Relaxed surfaces of TiOs2Hf2Pd2 (I4/mmm)

Miller indices refer to the conventional cell with roughly a = 3.1 Å, c = 23.3 Å. A slab's termination, or an adsorbate's site, needn't be the most stable one. Unless it was free, the lattice is the bulk crystal's, which may come from another functional.

A (001) slab (2 Hf, 2 Os, 2 Pd and 1 Ti atoms), relaxed in r2SCAN:
7
Lattice="3.2129 0 0 0 3.2129 0 0 0 24.3172" pbc="T T F"
Pd 0 0 7.408
Hf 1.606 1.606 8.982
Os 0 0 10.642
Ti 1.606 1.606 12.159
Os 0 0 13.675
Hf 1.606 1.606 15.335
Pd 0 0 16.909
